Relaxed structures: Fm-3m HfO2(111) on Fm-3m SrO(100)

6 cells of HfO2(111) on 5 of SrO(100), with [10-1] along [011]; the film is strained by +2.2% and −1.7% in the plane and −0.1% along its normal. The learned potential PET-MAD placed the film on the substrate, for up to three pairs of terminations. DFT then relaxed up to 6 Å on each side of the interface, with the rest of the substrate held and the rest of the film rigid, and the same atoms of each slab alone.

The interface (42 Hf, 119 O and 35 Sr atoms), relaxed in r2SCAN+rVV10:
196
Lattice="3.6408 0 0 0 18.2039 0 0 0 50.4" pbc="T T F"
Sr 3.64 0 6.587
Sr 3.64 3.641 6.587
Sr 3.64 7.282 6.587
Sr 3.64 10.922 6.587
Sr 3.64 14.563 6.587
O 1.819 1.816 6.658
O 1.819 5.457 6.658
O 1.819 9.098 6.658
O 1.819 12.738 6.658
O 1.819 16.379 6.658
O 3.639 0.001 9.138
Sr 1.821 1.822 9.137
O 3.639 3.642 9.138
Sr 1.821 5.463 9.137
O 3.639 7.283 9.138
Sr 1.821 9.104 9.137
O 3.639 10.924 9.138
Sr 1.821 12.744 9.137
O 3.639 14.565 9.138
Sr 1.821 16.385 9.137
Sr 0 0 11.718
O 1.82 1.82 11.718
Sr 0 3.641 11.718
O 1.82 5.461 11.718
Sr 0 7.282 11.718
O 1.82 9.102 11.718
Sr 0 10.922 11.718
O 1.82 12.743 11.718
Sr 0 14.563 11.718
O 1.82 16.384 11.718
O 0 0 14.293
Sr 1.82 1.82 14.293
O 0 3.641 14.293
Sr 1.82 5.461 14.293
O 0 7.282 14.293
Sr 1.82 9.102 14.293
O 0 10.922 14.293
Sr 1.82 12.743 14.293
O 0 14.563 14.293
Sr 1.82 16.384 14.293
Sr 0 0 16.867
O 1.82 1.82 16.867
Sr 0 3.641 16.867
O 1.82 5.461 16.867
Sr 0 7.282 16.867
O 1.82 9.102 16.867
Sr 0 10.922 16.867
O 1.82 12.743 16.867
Sr 0 14.563 16.867
O 1.82 16.384 16.867
Sr 1.827 1.84 19.429
O 0.005 3.639 19.44
Sr 1.834 5.457 19.447
O 0.024 7.31 19.428
Sr 1.842 9.049 19.437
Sr 1.833 12.741 19.387
Sr 1.82 16.436 19.424
O 0.009 18.174 19.416
O 0.017 11.019 19.519
O 0 14.484 19.537
O 1.819 9.122 21.84
O 1.794 16.377 21.838
O 1.81 1.809 21.853
O 1.915 5.474 21.872
Sr 0.066 0.08 22.047
Sr 3.598 3.631 22.038
Sr 0.083 7.211 22.104
Sr 0.007 10.678 22.101
Sr 3.568 14.832 22.096
O 2.428 12.761 22.931
O 0.695 11.279 24.482
O 2.934 8.306 24.58
O 2.656 14.921 24.616
O 0.679 17.675 24.619
O 2.797 2.543 24.751
O 0.846 5.469 24.784
Hf 2.549 12.675 24.858
Hf 0.851 15.683 25.493
Hf 2.797 0.55 25.612
Hf 0.877 3.546 25.628
Hf 2.743 6.536 25.616
Hf 0.652 9.585 25.579
O 0.8 13.517 25.794
O 2.558 10.489 26.207
O 0.928 1.447 26.273
O 2.699 4.491 26.337
O 0.954 7.534 26.32
O 2.585 16.784 26.324
O 0.811 15.54 27.558
O 2.735 0.607 27.75
O 0.874 3.523 27.717
O 2.729 6.588 27.725
O 0.774 9.643 27.706
O 2.645 12.701 27.72
Hf 2.626 10.685 28.373
Hf 0.824 13.595 28.391
Hf 2.685 16.651 28.414
Hf 0.898 1.525 28.46
Hf 2.699 4.575 28.473
Hf 0.868 7.635 28.451
O 0.872 17.621 29.087
O 2.696 2.565 29.203
O 0.879 5.558 29.16
O 2.655 8.613 29.155
O 0.824 11.621 29.152
O 2.658 14.718 29.172
O 0.855 1.583 30.616
O 2.675 4.617 30.616
O 0.855 7.651 30.616
O 2.675 10.685 30.616
O 0.855 13.719 30.616
O 2.675 16.753 30.616
Hf 2.676 2.583 31.344
Hf 0.856 5.617 31.344
Hf 2.676 8.651 31.344
Hf 0.856 11.685 31.344
Hf 2.676 14.719 31.344
Hf 0.856 17.753 31.344
O 2.675 0.548 32.068
O 0.855 3.582 32.068
O 2.675 6.616 32.068
O 0.855 9.65 32.068
O 2.675 12.684 32.068
O 0.855 15.718 32.068
O 2.675 2.594 33.522
O 0.855 5.628 33.522
O 2.675 8.662 33.522
O 0.855 11.696 33.522
O 2.675 14.73 33.522
O 0.855 17.764 33.522
Hf 2.676 0.56 34.249
Hf 0.856 3.594 34.249
Hf 2.676 6.628 34.249
Hf 0.856 9.662 34.249
Hf 2.676 12.696 34.249
Hf 0.856 15.73 34.249
O 0.855 1.56 34.973
O 2.675 4.594 34.973
O 0.855 7.628 34.973
O 2.675 10.662 34.973
O 0.855 13.696 34.973
O 2.675 16.73 34.973
O 2.675 0.572 36.428
O 0.855 3.606 36.428
O 2.675 6.639 36.428
O 0.855 9.674 36.428
O 2.675 12.707 36.428
O 0.855 15.742 36.428
Hf 0.856 1.571 37.155
Hf 2.676 4.605 37.155
Hf 0.856 7.639 37.155
Hf 2.676 10.673 37.155
Hf 0.856 13.707 37.155
Hf 2.676 16.741 37.155
O 2.675 2.571 37.879
O 0.855 5.605 37.879
O 2.675 8.639 37.879
O 0.855 11.673 37.879
O 2.675 14.707 37.879
O 0.855 17.741 37.879
O 0.856 1.616 39.343
O 2.676 4.65 39.343
O 0.856 7.684 39.343
O 2.676 10.718 39.343
O 0.856 13.752 39.343
O 2.676 16.786 39.343
Hf 2.673 2.624 40.071
Hf 0.853 5.658 40.071
Hf 2.673 8.692 40.071
Hf 0.853 11.726 40.071
Hf 2.673 14.76 40.071
Hf 0.853 17.794 40.071
O 2.676 0.593 40.809
O 0.856 3.627 40.809
O 2.676 6.661 40.809
O 0.856 9.695 40.809
O 2.676 12.729 40.809
O 0.856 15.763 40.809
O 2.677 2.677 42.208
O 0.857 5.711 42.208
O 2.677 8.745 42.208
O 0.857 11.779 42.208
O 2.677 14.813 42.208
O 0.857 17.847 42.208
Hf 2.674 0.611 42.939
Hf 0.853 3.645 42.939
Hf 2.674 6.679 42.939
Hf 0.853 9.713 42.939
Hf 2.674 12.747 42.939
Hf 0.853 15.781 42.939
O 0.859 1.672 43.736
O 2.679 4.706 43.736
O 0.859 7.74 43.736
O 2.679 10.774 43.736
O 0.859 13.808 43.736
O 2.679 16.842 43.736

The strained slab of Fm-3m HfO2(111) alone (42 Hf and 84 O atoms), relaxed in r2SCAN+rVV10:
126
Lattice="3.6408 0 0 0 18.2039 0 0 0 32" pbc="T T F"
O 2.773 2.499 6.519
O 0.953 5.533 6.519
O 2.773 8.567 6.519
O 0.953 11.601 6.519
O 2.773 14.635 6.519
O 0.953 17.669 6.519
Hf 2.771 0.525 7.308
Hf 0.951 3.559 7.308
Hf 2.771 6.593 7.308
Hf 0.951 9.627 7.308
Hf 2.771 12.661 7.308
Hf 0.951 15.694 7.308
O 0.952 1.495 8.038
O 2.772 4.529 8.038
O 0.952 7.563 8.038
O 2.772 10.597 8.038
O 0.952 13.631 8.038
O 2.772 16.665 8.038
O 2.772 0.548 9.438
O 0.951 3.582 9.438
O 2.772 6.616 9.438
O 0.951 9.65 9.438
O 2.772 12.684 9.438
O 0.951 15.718 9.438
Hf 0.951 1.552 10.174
Hf 2.772 4.586 10.174
Hf 0.951 7.62 10.174
Hf 2.772 10.653 10.174
Hf 0.951 13.688 10.174
Hf 2.772 16.721 10.174
O 2.772 2.56 10.903
O 0.951 5.594 10.903
O 2.772 8.628 10.903
O 0.951 11.662 10.903
O 2.772 14.696 10.903
O 0.951 17.73 10.903
O 0.951 1.608 12.37
O 2.771 4.642 12.37
O 0.951 7.676 12.37
O 2.771 10.71 12.37
O 0.951 13.744 12.37
O 2.771 16.778 12.37
Hf 2.772 2.608 13.097
Hf 0.952 5.642 13.097
Hf 2.772 8.676 13.097
Hf 0.952 11.71 13.097
Hf 2.772 14.744 13.097
Hf 0.952 17.778 13.097
O 2.772 0.574 13.821
O 0.951 3.608 13.821
O 2.772 6.642 13.821
O 0.951 9.676 13.821
O 2.772 12.71 13.821
O 0.951 15.744 13.821
O 2.771 2.62 15.275
O 0.951 5.654 15.275
O 2.771 8.688 15.275
O 0.951 11.722 15.275
O 2.771 14.756 15.275
O 0.951 17.79 15.275
Hf 2.772 0.586 16.002
Hf 0.952 3.62 16.002
Hf 2.772 6.654 16.002
Hf 0.952 9.688 16.002
Hf 2.772 12.722 16.002
Hf 0.952 15.756 16.002
O 0.951 1.585 16.727
O 2.772 4.619 16.727
O 0.951 7.653 16.727
O 2.772 10.687 16.727
O 0.951 13.721 16.727
O 2.772 16.755 16.727
O 2.771 0.597 18.181
O 0.951 3.631 18.181
O 2.771 6.665 18.181
O 0.951 9.699 18.181
O 2.771 12.733 18.181
O 0.951 15.767 18.181
Hf 0.952 1.597 18.908
Hf 2.772 4.631 18.908
Hf 0.952 7.665 18.908
Hf 2.772 10.699 18.908
Hf 0.952 13.733 18.908
Hf 2.772 16.767 18.908
O 2.772 2.596 19.632
O 0.951 5.63 19.632
O 2.772 8.665 19.632
O 0.951 11.698 19.632
O 2.772 14.732 19.632
O 0.951 17.766 19.632
O 0.952 1.641 21.096
O 2.772 4.675 21.096
O 0.952 7.709 21.096
O 2.772 10.743 21.096
O 0.952 13.777 21.096
O 2.772 16.811 21.096
Hf 2.769 2.65 21.824
Hf 0.949 5.684 21.824
Hf 2.769 8.717 21.824
Hf 0.949 11.752 21.824
Hf 2.769 14.785 21.824
Hf 0.949 17.819 21.824
O 2.773 0.619 22.562
O 0.952 3.653 22.562
O 2.773 6.687 22.562
O 0.952 9.721 22.562
O 2.773 12.755 22.562
O 0.952 15.789 22.562
O 2.774 2.703 23.962
O 0.953 5.737 23.962
O 2.774 8.771 23.962
O 0.953 11.805 23.962
O 2.774 14.839 23.962
O 0.953 17.873 23.962
Hf 2.77 0.636 24.692
Hf 0.95 3.67 24.692
Hf 2.77 6.704 24.692
Hf 0.95 9.738 24.692
Hf 2.77 12.772 24.692
Hf 0.95 15.806 24.692
O 0.955 1.698 25.489
O 2.775 4.732 25.489
O 0.955 7.766 25.489
O 2.775 10.8 25.489
O 0.955 13.834 25.489
O 2.775 16.868 25.489
